Relaxed point defects in Zr6Tl2O (Fm-3m)

Each is one defect in a periodic cell, named by the atoms that it adds and removes. Nearby atoms may have rearranged, and its site needn't be the most stable one. Unless it was free, the lattice is the bulk crystal's, which may come from another functional.

One interstitial O atom (O7Tl12Zr36, charge -2), loosely relaxed in r2SCAN:
55
Lattice="9.0016 4.5008 -4.5008 4.5008 -9.0016 -4.5008 -4.5008 -4.5008 -9.0016" pbc="T T T"
Tl 6.737 -6.736 -15.778
O 0.068 -13.449 -13.504
O 4.537 -9.017 -13.52
Zr 6.816 -8.995 -13.535
Zr 9.003 -6.869 -13.496
Zr 6.665 -4.539 -13.456
O 8.955 -4.541 -13.488
Zr 2.273 -8.936 -13.442
Zr 4.49 -6.71 -13.446
Zr 4.472 -2.289 -13.447
Tl 2.266 -11.282 -11.285
Zr -0.016 -9.046 -11.251
Zr 4.506 -4.495 -11.278
Tl 2.235 -2.226 -11.264
Tl 6.793 -2.23 -11.28
Zr 4.514 -9.054 -11.186
Tl 2.264 -6.773 -11.228
Tl 6.722 -6.811 -11.231
Zr 8.956 -4.606 -11.207
Zr 0.008 -4.524 -11.23
Zr 4.496 0.006 -11.208
Zr 2.268 -9.08 -9.074
Zr -0.038 -6.713 -9.087
Zr 2.216 -4.505 -9.078
Zr 6.835 -4.498 -9.086
Zr 0.044 -2.306 -9.059
Zr 8.983 -2.267 -9.068
Zr 4.525 -2.127 -9.1
Zr 4.468 -6.82 -9.037
Zr 8.988 -6.71 -8.972
Zr -2.138 -4.517 -9.015
Zr 11.187 -4.507 -9.03
Zr 6.728 0.012 -9.007
O 4.541 -4.465 -8.947
O 9.039 0.034 -8.928
Tl 2.059 -6.93 -6.924
Zr 9.002 -4.451 -6.852
Zr 4.41 -9.03 -6.805
Tl 6.731 -6.73 -6.758
Zr 0.031 -4.487 -6.825
Tl 2.274 -2.268 -6.757
Zr 4.492 -0.04 -6.807
Zr 4.618 -4.33 -6.74
Tl 6.767 -2.227 -6.74
Tl 6.727 2.224 -6.719
Zr 8.955 -0.001 -6.598
O 3.51 -5.463 -5.557
Zr 4.596 -6.708 -4.46
Zr -0.072 -2.196 -4.473
Zr 2.15 -0.045 -4.455
O 4.475 0.027 -4.534
Zr 2.262 -4.434 -4.419
Zr 4.484 -2.252 -4.369
Zr 6.8 -0.022 -4.433
Tl 2.196 -2.256 -2.215

One interstitial O atom (O7Tl12Zr36, charge -4), loosely relaxed in r2SCAN:
55
Lattice="9.0016 4.5008 -4.5008 4.5008 -9.0016 -4.5008 -4.5008 -4.5008 -9.0016" pbc="T T T"
O 8.955 -8.96 -17.965
Tl 6.701 -6.744 -15.715
O 4.388 -9.062 -13.572
Zr 6.705 -9.007 -13.594
Zr 8.999 -6.769 -13.582
Zr 4.541 -6.721 -13.471
Zr 6.672 -4.457 -13.468
Zr 2.104 -8.902 -13.426
Zr 4.551 -2.257 -13.438
Tl 2.184 -11.237 -11.252
Zr -0.08 -8.893 -11.28
Zr 4.332 -8.934 -11.292
Tl 6.763 -6.809 -11.247
Tl 2.222 -6.644 -11.244
Zr 4.625 -4.517 -11.2
Zr 9.029 -4.501 -11.214
Tl 2.24 -2.354 -11.222
Tl 6.767 -2.272 -11.191
Zr -0.072 -4.511 -11.124
Zr 4.466 -0.043 -11.126
Zr 9.278 -6.878 -9.244
Zr 2.28 -8.947 -9.062
O -0.019 -8.986 -9.005
Zr 4.409 -6.787 -8.982
Zr 6.827 -4.601 -8.991
Zr 11.179 -4.514 -8.951
Zr 9.019 -2.354 -8.981
Zr 4.492 -2.222 -8.986
Zr 6.758 -0.013 -9.048
Zr -0.043 -6.69 -8.928
Zr 2.228 -4.554 -8.874
Zr -2.27 -4.517 -8.919
O 4.532 -4.495 -8.873
Zr -0.029 -2.388 -8.915
Zr 4.555 0.046 -7.025
Tl 6.859 2.279 -6.869
Zr 4.44 -8.995 -6.782
Zr 9.007 -4.638 -6.806
Zr -0.027 -4.543 -6.788
Tl 6.81 -2.303 -6.772
Tl 2.215 -2.156 -6.77
Tl 2.247 -6.766 -6.689
Zr 9.089 0.041 -6.745
Zr 4.42 -4.449 -6.593
Tl 6.523 -6.633 -6.526
O 5.086 -0.19 -5.019
Zr -0.051 -2.175 -4.601
O 0.011 -4.511 -4.522
Zr 2.258 -4.452 -4.46
Zr 4.402 -2.177 -4.509
Zr 2.061 0.043 -4.487
Zr 7.077 -0.004 -4.527
Zr 4.376 -6.7 -4.322
O 3.549 1.079 -3.585
Tl 2.196 -2.174 -2.252

One interstitial O atom (O7Tl12Zr36, charge -5, atomic moments summing to 0.7 μB), loosely relaxed in r2SCAN:
55
Lattice="9.0016 4.5008 -4.5008 4.5008 -9.0016 -4.5008 -4.5008 -4.5008 -9.0016" pbc="T T T"
Tl 6.72 -6.677 -15.83
Zr 6.678 -8.943 -13.738
Zr 8.987 -6.716 -13.692
O 4.403 -8.986 -13.625
Zr 4.583 -6.662 -13.618
Zr 2.137 -8.808 -13.508
Zr 6.688 -4.464 -13.474
O 8.984 -4.482 -13.485
Zr 4.563 -2.287 -13.324
Tl 2.161 -11.156 -11.308
Zr 4.268 -8.886 -11.343
Zr -0.053 -8.777 -11.322
Tl 6.722 -6.84 -11.295
Tl 2.238 -6.622 -11.17
Tl 2.199 -2.373 -11.171
Tl 6.797 -2.305 -11.156
Zr 4.459 0.019 -11.176
Zr 9.011 -4.686 -11.144
Zr 4.691 -4.573 -11.125
Zr 0.004 -4.561 -10.822
Zr 4.504 -2.182 -9.09
Zr 6.766 0.064 -9.147
Zr 2.275 -8.996 -8.993
Zr 8.952 -7.124 -8.952
Zr 6.825 -4.647 -8.962
Zr 9.052 -2.328 -9.042
Zr 11.113 -4.668 -8.914
O 13.376 -4.447 -8.943
Zr -0.046 -2.274 -8.876
Zr 4.381 -6.795 -8.848
Zr -0.027 -6.749 -8.771
Zr -2.312 -4.527 -8.819
O 4.558 -4.471 -8.838
Zr 2.283 -4.515 -8.737
Zr 4.445 0.094 -7.14
Zr 8.916 -4.582 -6.876
Tl 6.802 -2.195 -6.855
Zr 0 -4.478 -6.795
Tl 2.256 -2.085 -6.793
Zr 9.067 0.09 -6.773
Tl 6.805 2.241 -6.797
Zr 4.387 -9.055 -6.691
Tl 2.239 -6.783 -6.636
Tl 6.658 -6.762 -6.607
Zr 4.544 -4.373 -6.588
O 5.315 0.033 -5.311
Zr -0.11 -2.181 -4.637
Zr 1.849 0.029 -4.614
O 0.08 -4.518 -4.524
Zr 2.345 -4.293 -4.549
Zr 4.5 -1.836 -4.505
Zr 4.409 -6.633 -4.422
Zr 7.103 0.011 -4.344
O 3.64 0.008 -3.653
Tl 2.15 -2.205 -2.163

Zr in place of one Tl atom (O6Tl11Zr37, charge +1), loosely relaxed in r2SCAN:
54
Lattice="9.0016 4.5008 -4.5008 4.5008 -9.0016 -4.5008 -4.5008 -4.5008 -9.0016" pbc="T T T"
Tl 6.735 -6.755 -15.753
Zr 2.213 -9.024 -13.486
O 4.527 -8.993 -13.518
Zr 6.831 -8.989 -13.521
Zr 9.04 -6.787 -13.53
Zr 4.494 -6.684 -13.469
Zr 6.681 -4.512 -13.51
O 8.99 -4.491 -13.5
Zr 4.495 -2.325 -13.513
Zr 2.266 -11.259 -11.251
Zr 0.021 -9.027 -11.313
Tl 6.761 -6.754 -11.258
Zr 4.489 -4.509 -11.319
Tl 2.258 -2.251 -11.254
Tl 6.753 -2.263 -11.272
Zr 4.501 -9.007 -11.214
Tl 2.236 -6.734 -11.249
Zr 0.001 -4.484 -11.206
Zr 8.996 -4.494 -11.185
Zr 4.537 0.02 -11.216
Zr 2.293 -8.986 -9.025
Zr 4.506 -6.804 -9.024
Zr -0.007 -6.683 -8.988
Zr 8.989 -6.688 -8.997
Zr -2.211 -4.486 -9.023
Zr 2.187 -4.499 -8.993
O 4.483 -4.505 -9.011
Zr 6.795 -4.495 -9.004
Zr 11.185 -4.497 -8.995
O 13.489 -4.51 -9.015
Zr 0.001 -2.297 -8.999
Zr 8.992 -2.321 -9.01
Zr 4.509 -2.197 -9.001
Zr 6.713 -0.006 -8.999
Zr 4.499 -9.017 -6.825
Tl 2.254 -6.76 -6.754
Tl 6.739 -6.761 -6.772
Zr -0.024 -4.481 -6.799
Zr 8.999 -4.54 -6.821
Tl 2.273 -2.254 -6.754
Zr 4.514 -0.003 -6.811
Zr 4.514 -4.498 -6.695
Tl 6.767 -2.265 -6.745
Zr 8.986 0.005 -6.689
Tl 6.753 2.268 -6.745
Zr 4.523 -6.696 -4.478
O 0.036 -4.514 -4.494
Zr 2.318 -4.51 -4.499
Zr 4.516 -2.314 -4.509
Zr -0.023 -2.206 -4.53
Zr 2.19 -0.013 -4.51
O 4.483 0.004 -4.504
Zr 6.794 -0.004 -4.516
Tl 2.253 -2.254 -2.248

Zr in place of one O atom (O5Tl12Zr37, charge +2, atomic moments summing to 1.3 μB), loosely relaxed in r2SCAN:
54
Lattice="9.0016 4.5008 -4.5008 4.5008 -9.0016 -4.5008 -4.5008 -4.5008 -9.0016" pbc="T T T"
Tl 6.77 -6.733 -15.755
Zr 2.22 -8.985 -13.484
O 4.501 -8.96 -13.469
Zr 6.787 -8.983 -13.49
Zr 8.953 -6.847 -13.507
Zr 4.509 -6.644 -13.5
Zr 6.8 -4.67 -13.455
O 9.026 -4.527 -13.493
Zr 4.605 -2.729 -12.951
Zr 0.079 -9.049 -11.303
Tl 2.202 -6.736 -11.264
Zr 4.509 -0.005 -11.265
Tl 2.239 -11.252 -11.22
Tl 6.808 -6.791 -11.212
Zr -0.013 -4.49 -11.164
Zr 9.05 -4.467 -11.169
Tl 2.2 -2.258 -11.174
Zr 4.509 -9.01 -11.136
Zr 4.52 -4.655 -11.149
Tl 6.869 -2.246 -11.142
Zr 4.5 -6.56 -9.24
Zr 2.248 -8.979 -9.091
Zr 9.024 -6.692 -8.962
Zr -2.228 -4.405 -8.984
Zr 6.869 -4.44 -8.954
Zr -0.011 -2.259 -8.99
Zr 4.497 -2.125 -8.988
Zr 6.691 0.015 -8.989
Zr -0.047 -6.697 -8.941
Zr 11.238 -4.455 -8.931
Zr 2.151 -4.438 -8.945
O 4.512 -4.36 -8.907
Zr 9.028 -2.262 -8.935
Zr 4.385 -8.189 -7.248
Zr 9.043 -4.474 -6.782
Zr -0.058 -4.419 -6.785
Tl 6.549 2.151 -6.81
Tl 2.061 -6.593 -6.726
Tl 6.852 -6.637 -6.745
Zr 4.508 -4.492 -6.654
Tl 2.241 -2.229 -6.709
Tl 6.76 -2.229 -6.732
Zr 4.448 -0.064 -6.748
Zr 9.01 0.053 -6.671
Zr 4.498 -6.754 -4.473
O 0.011 -4.457 -4.477
Zr 2.319 -4.493 -4.482
Zr 4.547 -2.287 -4.539
O 4.468 0.013 -4.458
Zr 6.763 -0.02 -4.489
Zr -0.013 -2.184 -4.428
Zr 2.191 -0.031 -4.408
Tl 2.46 -2.394 -2.271
Zr 0.021 -1.204 -1.401

Zr in place of one O atom (O5Tl12Zr37, charge -2), loosely relaxed in r2SCAN:
54
Lattice="9.0016 4.5008 -4.5008 4.5008 -9.0016 -4.5008 -4.5008 -4.5008 -9.0016" pbc="T T T"
Tl 6.775 -6.528 -15.587
Zr 6.826 -8.994 -13.568
Zr 9.048 -6.843 -13.611
Zr 4.464 -6.586 -13.451
Zr 2.216 -8.961 -13.449
O 4.559 -8.933 -13.398
Zr 6.773 -4.497 -13.433
Zr 4.827 -2.537 -13.362
Zr 0.063 -9.03 -11.351
Zr 4.481 0.048 -11.36
Tl 2.302 -11.275 -11.316
Tl 6.824 -6.776 -11.272
Tl 2.298 -2.207 -11.296
Zr 4.55 -8.985 -11.168
Tl 2.263 -6.729 -11.23
Zr 4.545 -4.58 -11.205
Zr 0.018 -4.521 -11.162
Zr 9.105 -4.533 -11.209
Tl 6.821 -2.299 -11.238
Zr 12.123 -5.221 -9.593
Zr 4.484 -2.211 -9.056
Zr 6.681 -0.058 -9.142
O 0.039 -9.049 -9.029
Zr 2.347 -9.035 -9.045
Zr 4.555 -6.799 -9.029
Zr 0.032 -6.731 -9.019
Zr 6.856 -4.573 -9.037
Zr -2.221 -4.525 -9.027
Zr 2.243 -4.528 -8.983
Zr 0.065 -2.303 -9.018
Zr 8.707 -2.124 -9.003
Zr 9.077 -6.715 -8.945
O 4.558 -4.491 -8.909
Zr 10.488 -3.995 -8.435
Zr 4.766 -8.935 -6.984
Tl 6.695 2.016 -7.035
Zr 0.039 -4.502 -6.898
Tl 2.304 -2.258 -6.783
Zr 4.469 -0.017 -6.839
Tl 2.27 -6.85 -6.709
Tl 6.808 -6.753 -6.74
Tl 6.676 -2.184 -6.729
Zr 9.011 -0.001 -6.728
Zr 4.553 -4.53 -6.642
Zr 8.69 -4.441 -6.577
Zr 2.322 -4.535 -4.553
O 0.004 -4.444 -4.59
Zr 0.099 -2.242 -4.589
Zr 4.496 -6.798 -4.503
Zr 4.51 -2.286 -4.523
Zr 2.288 -0.004 -4.546
O 4.571 0.004 -4.5
Zr 6.823 0.074 -4.452
Tl 2.309 -2.314 -2.303

Tl in place of one Zr atom (O6Tl13Zr35, charge -1), relaxed in r2SCAN:
54
Lattice="9.0016 4.5008 -4.5008 4.5008 -9.0016 -4.5008 -4.5008 -4.5008 -9.0016" pbc="T T T"
Tl 6.745 -6.786 -15.783
O 4.532 -9.001 -13.496
Zr 6.845 -8.995 -13.519
Zr 2.202 -8.947 -13.501
Zr 9.049 -6.839 -13.529
Zr 4.509 -6.693 -13.506
Zr 6.726 -4.574 -13.521
Zr 4.546 -2.261 -13.508
Zr -0.013 -9.031 -11.367
Tl 6.739 -6.76 -11.269
Zr 4.491 -4.509 -11.329
Zr 8.919 -4.506 -11.255
Tl 2.23 -2.251 -11.269
Zr 4.546 -0.004 -11.263
Tl 2.267 -11.211 -11.227
Zr 4.517 -8.977 -11.229
Tl 2.247 -6.75 -11.242
Zr -0.009 -4.517 -11.226
Tl 6.731 -2.291 -11.224
O 0.047 -9.029 -9.079
Zr 2.338 -8.985 -8.965
Zr 4.534 -6.829 -8.985
Zr -0.053 -6.746 -8.998
Zr 8.934 -6.744 -9.009
Tl -1.997 -4.509 -8.999
Zr 2.186 -4.53 -8.985
O 4.481 -4.502 -9.012
Zr 6.793 -4.512 -9.009
Zr 10.965 -4.496 -9.015
O 13.122 -4.539 -8.989
Zr -0.008 -2.284 -8.999
Zr 8.915 -2.264 -9.008
Zr 4.489 -2.182 -9.014
Zr 6.727 0.01 -8.943
Tl 2.231 -6.767 -6.754
Tl 6.77 -6.735 -6.784
Zr -0.046 -4.511 -6.767
Zr 8.938 -4.505 -6.771
Tl 2.249 -2.272 -6.763
Tl 6.74 -2.249 -6.759
Zr 4.514 -0.008 -6.82
Zr 4.549 -9.014 -6.727
Zr 4.539 -4.535 -6.692
Zr 9.051 0.013 -6.678
Tl 6.745 2.267 -6.727
Zr 2.2 -0.017 -4.573
Zr 4.544 -6.793 -4.505
Zr 2.341 -4.554 -4.538
O 0.051 -4.442 -4.481
Zr 4.524 -2.289 -4.54
Zr -0.018 -2.153 -4.49
O 4.526 -0.021 -4.508
Zr 6.841 0.001 -4.522
Tl 2.27 -2.295 -2.308

Tl in place of one Zr atom (O6Tl13Zr35, charge -3), loosely relaxed in r2SCAN:
54
Lattice="9.0016 4.5008 -4.5008 4.5008 -9.0016 -4.5008 -4.5008 -4.5008 -9.0016" pbc="T T T"
Tl 6.709 -6.783 -15.789
Zr 9.054 -6.838 -13.553
Zr 2.216 -9.001 -13.505
O 4.543 -9.022 -13.463
Zr 6.859 -8.998 -13.521
Zr 4.519 -6.703 -13.502
Zr 6.714 -4.554 -13.526
Zr 4.521 -2.201 -13.526
Zr -0.004 -9.086 -11.39
Tl 6.754 -6.76 -11.263
Zr 4.511 -4.503 -11.333
Zr 8.886 -4.455 -11.3
Tl 2.245 -2.252 -11.268
Tl 6.732 -2.252 -11.263
Zr 4.513 0.012 -11.321
Tl 2.295 -11.247 -11.244
Zr 4.554 -8.999 -11.205
Tl 2.273 -6.767 -11.247
Zr 0.062 -4.503 -11.208
O 0.016 -9.029 -9.118
Zr 8.892 -2.219 -9.059
Zr 2.314 -8.99 -8.985
Zr 4.541 -6.841 -8.958
Zr 8.914 -6.776 -8.98
Zr 0.036 -6.718 -9.019
Tl -2.109 -4.51 -8.998
Zr 2.263 -4.528 -8.988
O 4.547 -4.505 -9.01
Zr 6.826 -4.517 -9.001
Zr 10.832 -4.501 -9.018
O 12.936 -4.518 -9.005
Zr 0.067 -2.308 -9.008
Zr 4.511 -2.183 -9.018
Zr 6.713 0.011 -8.963
Tl 2.211 -6.767 -6.752
Zr 0.041 -4.495 -6.79
Tl 6.754 -2.256 -6.758
Zr 4.519 -0.017 -6.815
Zr 4.499 -8.996 -6.695
Tl 6.769 -6.769 -6.746
Zr 4.542 -4.562 -6.675
Zr 8.918 -4.539 -6.739
Tl 2.277 -2.269 -6.747
Zr 9.055 0.035 -6.679
Tl 6.709 2.274 -6.732
Zr 4.49 -6.824 -4.521
Zr 2.316 -4.53 -4.53
O 0.017 -4.398 -4.483
Zr 4.561 -2.31 -4.52
O 4.545 -0.05 -4.495
Zr 2.217 -0.011 -4.519
Zr 6.861 0.003 -4.522
Zr -0.002 -2.124 -4.435
Tl 2.3 -2.272 -2.271

Tl in place of one O atom (O5Tl13Zr36, charge -1), loosely relaxed in r2SCAN:
54
Lattice="9.0016 4.5008 -4.5008 4.5008 -9.0016 -4.5008 -4.5008 -4.5008 -9.0016" pbc="T T T"
Tl 6.786 -6.759 -15.771
O 4.504 -8.99 -13.493
Zr 2.244 -8.884 -13.483
Zr 4.485 -6.693 -13.464
Zr 6.725 -4.584 -13.504
O 9.001 -4.541 -13.54
Zr 6.765 -8.982 -13.398
Zr 9.019 -6.813 -13.425
Zr 4.445 -2.673 -13.43
Tl 2.216 -11.277 -11.269
Zr 0.002 -8.911 -11.308
Tl 6.785 -6.745 -11.256
Zr 4.482 -4.62 -11.255
Tl 6.741 -2.246 -11.257
Zr 4.519 -8.958 -11.2
Tl 2.224 -6.742 -11.243
Zr 0.042 -4.51 -11.231
Zr 8.978 -4.489 -11.24
Tl 2.233 -2.276 -11.234
Zr 4.446 -0.06 -10.85
Zr 2.278 -9.004 -9.103
Zr 4.53 -6.755 -9.124
Zr 0.032 -6.739 -8.981
Zr 8.95 -6.732 -9.012
Zr -1.86 -4.492 -9
Zr 2.157 -4.527 -8.975
O 4.501 -4.501 -9.001
Zr 6.847 -4.478 -9.031
Zr 10.872 -4.518 -8.973
Zr 0.053 -2.273 -8.991
Zr 8.98 -2.27 -9.023
O 9.006 0.032 -8.961
Zr 4.479 -2.246 -8.894
Zr 6.726 -0.004 -8.923
Zr 4.55 -8.939 -7.182
Tl 6.766 -6.734 -6.766
Zr 0.042 -4.522 -6.759
Zr 8.955 -4.496 -6.774
Tl 2.229 -2.259 -6.758
Tl 6.78 -2.258 -6.769
Zr 4.491 -0.041 -6.815
Tl 2.272 -6.764 -6.746
Zr 4.527 -4.393 -6.746
Zr 9.006 -0.083 -6.695
Tl 6.797 2.273 -6.741
Zr 4.526 -2.305 -4.55
Zr -0.005 -2.195 -4.595
Zr 2.243 -0.02 -4.621
Zr 4.549 -6.34 -4.545
Zr 2.282 -4.414 -4.5
Zr 6.759 -0.121 -4.523
O 4.499 -0.012 -4.517
Tl 2.214 -2.236 -2.232
Tl 0.006 -0.009 -0.021

Tl in place of one O atom (O5Tl13Zr36, charge -3), loosely relaxed in r2SCAN:
54
Lattice="9.0016 4.5008 -4.5008 4.5008 -9.0016 -4.5008 -4.5008 -4.5008 -9.0016" pbc="T T T"
Tl 6.722 -6.756 -15.788
O 4.516 -8.991 -13.465
Zr 6.78 -8.993 -13.456
Zr 2.239 -8.934 -13.452
Zr 8.991 -6.804 -13.47
Zr 6.702 -4.642 -13.5
Zr 4.457 -6.707 -13.446
Zr 4.454 -2.761 -13.33
Zr -0.02 -8.987 -11.306
Tl 6.802 -6.774 -11.262
Zr 8.913 -4.468 -11.265
Tl 2.213 -2.246 -11.264
Tl 6.714 -2.244 -11.287
Tl 2.262 -11.276 -11.226
Zr 4.502 -9.003 -11.171
Tl 2.187 -6.76 -11.246
Zr 4.462 -4.645 -11.24
Zr 0.014 -4.515 -11.233
Zr 4.484 0.057 -10.986
Zr 4.542 -6.733 -9.184
O -0.02 -9.023 -9.058
Zr 2.267 -8.983 -9.09
Zr 0.019 -6.721 -9
Zr 8.964 -6.742 -9.016
Zr 2.159 -4.516 -9.011
O 4.503 -4.489 -8.968
Zr 6.842 -4.508 -9.028
Zr 10.782 -4.384 -8.971
Zr 0.062 -2.28 -8.992
Zr 4.468 -2.226 -9.003
Zr 8.84 -2.242 -9.044
Zr -1.921 -4.42 -8.942
Zr 6.691 -0.016 -8.926
Zr 4.633 -8.798 -7.291
Tl 2.266 -6.774 -6.764
Tl 6.797 -6.73 -6.763
Zr 0.074 -4.542 -6.784
Zr 8.925 -4.483 -6.761
Tl 2.259 -2.293 -6.789
Tl 6.715 -2.297 -6.752
Zr 4.471 -0.066 -6.828
Zr 4.523 -4.489 -6.715
Zr 8.944 -0.096 -6.702
Tl 6.794 2.308 -6.73
Zr 2.284 -0.063 -4.673
Tl 8.914 4.337 -4.701
Zr 0.026 -2.211 -4.563
Zr 4.601 -6.463 -4.463
O -0.019 -4.46 -4.488
Zr 2.271 -4.495 -4.524
Zr 4.476 -2.363 -4.513
Zr 6.733 -0.145 -4.52
O 4.514 -0.041 -4.527
Tl 2.173 -2.251 -2.207

O in place of one Zr atom (O7Tl12Zr35, charge +2), relaxed in r2SCAN:
54
Lattice="9.0016 4.5008 -4.5008 4.5008 -9.0016 -4.5008 -4.5008 -4.5008 -9.0016" pbc="T T T"
Tl 6.716 -6.756 -15.768
O 4.515 -9.068 -13.511
Zr 2.185 -9.012 -13.494
Zr 6.832 -9.002 -13.492
Zr 8.986 -6.759 -13.517
Zr 4.467 -6.73 -13.504
Zr 6.656 -4.494 -13.525
Zr 4.543 -2.255 -13.53
Zr -0.054 -9.016 -11.357
Tl 2.198 -6.752 -11.254
Tl 6.732 -6.755 -11.263
Zr 4.456 -4.515 -11.319
Tl 2.209 -2.262 -11.254
Zr 4.522 0.018 -11.254
Tl 2.209 -11.224 -11.248
Zr 4.478 -8.97 -11.193
Zr -0.129 -4.54 -11.185
Zr 8.954 -4.467 -11.206
Tl 6.69 -2.245 -11.245
Zr 2.279 -8.968 -8.983
O -0.04 -8.928 -9.04
Zr 4.475 -6.824 -8.997
Zr -0.155 -6.698 -9.015
Zr 8.949 -6.688 -9.004
O -0.194 -4.508 -8.994
Zr 2.155 -4.547 -8.952
O 4.4 -4.508 -9.007
Zr 6.742 -4.521 -9.022
Zr 11.119 -4.479 -8.997
O 13.445 -4.508 -8.995
Zr -0.075 -2.31 -8.979
Zr 8.931 -2.304 -9.016
Zr 4.448 -2.199 -8.985
Zr 6.662 0.032 -8.987
Zr -0.121 -4.472 -6.816
Zr 8.934 -4.524 -6.817
Tl 2.202 -2.251 -6.751
Tl 6.725 -2.261 -6.759
Zr 4.499 -0.009 -6.759
Zr 4.527 -9.012 -6.743
Tl 2.202 -6.765 -6.74
Tl 6.716 -6.775 -6.736
Zr 4.48 -4.521 -6.686
Zr 8.957 0.012 -6.742
Tl 6.723 2.281 -6.734
O -0.038 -4.472 -4.589
Zr 4.512 -6.753 -4.484
Zr 2.276 -4.524 -4.542
Zr 4.478 -2.326 -4.538
Zr -0.059 -2.147 -4.485
Zr 2.181 -0.017 -4.509
Zr 6.814 -0.011 -4.516
O 4.513 -0.002 -4.409
Tl 2.205 -2.267 -2.285

O in place of one Zr atom (O7Tl12Zr35, charge +4), relaxed in r2SCAN:
54
Lattice="9.0016 4.5008 -4.5008 4.5008 -9.0016 -4.5008 -4.5008 -4.5008 -9.0016" pbc="T T T"
Tl 6.724 -6.77 -15.778
O 4.505 -9.077 -13.502
Zr 2.17 -9.013 -13.493
Zr 6.826 -8.993 -13.487
Zr 4.469 -6.747 -13.498
Zr 8.978 -6.746 -13.517
Zr 6.644 -4.513 -13.539
Zr 4.544 -2.25 -13.527
Zr -0.037 -9.015 -11.335
Tl 6.726 -6.751 -11.251
Zr 4.45 -4.51 -11.31
Tl 2.216 -2.253 -11.254
Tl 6.691 -2.252 -11.252
Zr 4.539 0.019 -11.254
Tl 2.208 -11.225 -11.243
Zr 4.472 -8.982 -11.182
Tl 2.205 -6.75 -11.247
Zr -0.103 -4.51 -11.201
Zr 8.944 -4.474 -11.198
Zr 2.277 -8.987 -8.99
O -0.043 -8.907 -9.017
Zr 4.474 -6.809 -8.98
Zr -0.152 -6.681 -9.027
Zr 8.943 -6.687 -8.986
O -0.199 -4.495 -9.011
Zr 2.145 -4.535 -8.971
O 4.403 -4.5 -9.007
Zr 6.755 -4.494 -9.016
Zr 11.116 -4.502 -8.999
O 13.459 -4.515 -8.986
Zr -0.099 -2.301 -8.995
Zr 8.947 -2.31 -9.029
Zr 4.445 -2.196 -8.994
Zr 6.646 0.034 -8.992
Zr -0.148 -4.479 -6.828
Zr 8.948 -4.522 -6.818
Tl 2.203 -2.257 -6.756
Tl 6.725 -2.259 -6.758
Zr 4.476 -0.007 -6.758
Zr 8.973 0.007 -6.759
Zr 4.542 -9.014 -6.722
Tl 2.203 -6.761 -6.745
Tl 6.714 -6.76 -6.742
Zr 4.469 -4.525 -6.699
Tl 6.727 2.275 -6.733
O -0.046 -4.49 -4.601
Zr 4.537 -6.778 -4.493
Zr 2.275 -4.516 -4.525
Zr 4.471 -2.324 -4.523
Zr -0.037 -2.171 -4.489
Zr 2.172 -0.012 -4.489
Zr 6.826 -0.02 -4.516
O 4.508 -0.004 -4.423
Tl 2.208 -2.266 -2.282

O in place of one Zr atom (O7Tl12Zr35, charge -2), relaxed in r2SCAN:
54
Lattice="9.0016 4.5008 -4.5008 4.5008 -9.0016 -4.5008 -4.5008 -4.5008 -9.0016" pbc="T T T"
Tl 6.732 -6.771 -15.808
Zr 4.504 -6.719 -13.581
O 4.536 -9.062 -13.497
Zr 2.207 -9.016 -13.515
Zr 6.834 -8.983 -13.537
Zr 8.944 -6.757 -13.54
Zr 6.677 -4.527 -13.543
Zr 4.563 -2.278 -13.5
Zr -0.057 -8.987 -11.372
Tl 2.224 -6.762 -11.267
Tl 6.714 -6.764 -11.261
Zr 4.481 -4.545 -11.313
Zr 4.562 -0.002 -11.251
Tl 2.204 -11.217 -11.245
Zr 4.503 -8.941 -11.209
Zr -0.097 -4.615 -11.195
Zr 8.92 -4.53 -11.187
Tl 2.217 -2.273 -11.243
Tl 6.709 -2.27 -11.243
Zr 2.282 -8.978 -8.975
O -0.021 -8.946 -9.036
Zr 4.491 -6.848 -8.958
Zr -0.122 -6.721 -9.025
Zr 8.908 -6.741 -8.956
O -0.16 -4.531 -8.989
O 4.412 -4.514 -8.998
Zr 6.738 -4.532 -8.982
Zr 11.1 -4.537 -8.978
O 13.436 -4.529 -8.985
Zr 8.921 -2.32 -8.998
Zr 4.484 -2.193 -8.985
Zr 6.678 0.038 -8.994
Zr 2.173 -4.571 -8.948
Zr -0.091 -2.325 -8.922
Zr -0.116 -4.476 -6.799
Zr 8.908 -4.547 -6.781
Tl 2.224 -2.244 -6.763
Tl 6.715 -2.248 -6.757
Zr 8.947 0.021 -6.754
Zr 4.498 0.065 -6.801
Zr 4.518 -9.035 -6.739
Tl 2.176 -6.791 -6.725
Tl 6.742 -6.812 -6.704
Zr 4.494 -4.546 -6.677
Tl 6.733 2.284 -6.739
O -0.022 -4.474 -4.564
Zr 2.283 -4.534 -4.554
Zr 4.506 -2.309 -4.577
Zr 4.516 -6.765 -4.495
Zr -0.054 -2.146 -4.531
Zr 2.205 -0.007 -4.498
O 4.535 -0.018 -4.459
Zr 6.833 0.009 -4.524
Tl 2.204 -2.28 -2.297
